Relaxed structures: Fm-3m Cu(111) on Im-3m Mo(111)

3 cells of Cu(111) on 1 of Mo(111), with [11-2] along [10-1]; the film is strained by +1.9% and +1.9% in the plane and −1.2% along its normal. The learned potential PET-MAD placed the film on the substrate, for up to three pairs of terminations. DFT then relaxed up to 6 Å on each side of the interface, with the rest of the substrate held and the rest of the film rigid, and the same atoms of each slab alone.

The strained slab of Fm-3m Cu(111) alone (Cu18), relaxed in r2SCAN+rVV10:
18
Lattice="4.4531 0 0 -2.2266 3.8565 0 0 0 23.04" pbc="T T F"
Cu 3.05 0.026 6.509
Cu 0.823 1.312 6.509
Cu -1.403 2.597 6.509
Cu 0.081 0.025 8.507
Cu 2.307 1.311 8.507
Cu 0.081 2.596 8.507
Cu 1.566 0.025 10.514
Cu -0.661 1.311 10.514
Cu 1.566 2.596 10.514
Cu 3.053 0.027 12.523
Cu 0.827 1.312 12.523
Cu -1.4 2.598 12.523
Cu 0.081 0.02 14.532
Cu 2.308 1.306 14.532
Cu 0.081 2.591 14.532
Cu 1.566 0.021 16.531
Cu -0.66 1.307 16.531
Cu 1.566 2.592 16.531
